Relaxed crystal structures

SrHgSi (C2/m), relaxed in r2SCAN:
{"group": "C2/m", "cell": {"a": 16.745, "b": 3.935, "c": 4.903, "beta": 106.69}, "sites": [["Sr", "4i", 0.1372, 0, 0.3794], ["Hg", "4i", 0.4559, 0, 0.2072], ["Si", "4i", 0.2905, 0, 0.0745]]}

SrCa3Si2 (I-42d), relaxed in r2SCAN:
{"group": "I-42d", "cell": {"a": 7.283, "c": 14.562}, "sites": [["Sr", "4a", 0, 0, 0], ["Ca", "4b", 0, 0, 0.5], ["Ca", "8c", 0, 0, 0.2513], ["Si", "8d", 0.2592, 0.25, 0.125]]}

LiSr2AlSi2 (Pnma), relaxed in r2SCAN:
{"group": "Pnma", "cell": {"a": 7.379, "b": 4.5, "c": 17.025}, "sites": [["Sr", "4c", 0.0226, 0.75, 0.2231], ["Sr", "4c", 0.345, 0.75, 0.0589], ["Li", "4c", 0.0191, 0.25, 0.0659], ["Al", "4c", 0.6803, 0.25, 0.1576], ["Si", "4c", 0.3136, 0.25, 0.1898], ["Si", "4c", 0.7726, 0.75, 0.076]]}

LiSr2AlSi2 (Ibam), relaxed in r2SCAN:
{"group": "Ibam", "cell": {"a": 6.308, "b": 14.421, "c": 6.296}, "sites": [["Al", "4a", 0, 0, 0.25], ["Li", "4b", 0.5, 0, 0.25], ["Si", "8j", 0.2308, 0.1019, 0], ["Sr", "8j", 0.7382, 0.1631, 0]]}

NaSr5Si2Bi (Imm2), relaxed in r2SCAN:
{"group": "Imm2", "cell": {"a": 5.347, "b": 16.54, "c": 7.729}, "sites": [["Bi", "2a", 0, 0, 0], ["Si", "4d", 0, 0.3292, 0.0187], ["Na", "2b", 0.5, 0, 0.25], ["Sr", "2b", 0.5, 0, 0.7217], ["Sr", "4d", 0.5, 0.3237, 0.2615], ["Sr", "4d", 0.5, 0.3388, 0.7738]]}

LiSr5Si2Bi (Pnma), relaxed in r2SCAN:
{"group": "Pnma", "cell": {"a": 8.144, "b": 15.164, "c": 9.495}, "sites": [["Li", "4c", 0.6452, 0.25, 0.044], ["Sr", "8d", 0.6454, 0.5796, 0.0825], ["Sr", "4c", 0.5027, 0.25, 0.6755], ["Sr", "8d", 0.5311, 0.5892, 0.6771], ["Bi", "4c", 0.2651, 0.25, 0.12], ["Si", "8d", 0.2564, 0.5883, 0.1003]]}

LiSr5Si2Bi (Imm2), relaxed in r2SCAN:
{"group": "Imm2", "cell": {"a": 5.184, "b": 16.84, "c": 7.719}, "sites": [["Bi", "2a", 0, 0, 0], ["Si", "4d", 0, 0.3274, 0.0232], ["Li", "2b", 0.5, 0, 0.1882], ["Sr", "2b", 0.5, 0, 0.6927], ["Sr", "4d", 0.5, 0.3229, 0.2705], ["Sr", "4d", 0.5, 0.3431, 0.7798]]}

Na2Sr8Si3Bi2 (R-3m), relaxed in r2SCAN:
{"group": "R-3m", "cell": {"a": 5.453, "c": 66.357}, "sites": [["Si", "3a", 0, 0, 0], ["Si", "6c", 0, 0, 0.3993], ["Bi", "6c", 0, 0, 0.2004], ["Na", "6c", 0, 0, 0.1519], ["Sr", "6c", 0, 0, 0.0493], ["Sr", "6c", 0, 0, 0.2521], ["Sr", "6c", 0, 0, 0.3498], ["Sr", "6c", 0, 0, 0.4503]]}

Sr2Si (P21/c), relaxed in r2SCAN:
{"group": "P2_1/c", "cell": {"a": 7.487, "b": 8.009, "c": 7.398, "beta": 93.54}, "sites": [["Si", "4e", 0.2791, 0.0323, 0.2239], ["Sr", "4e", 0.1102, 0.3972, 0.2754], ["Sr", "4e", 0.4513, 0.7597, 0.4964]]}
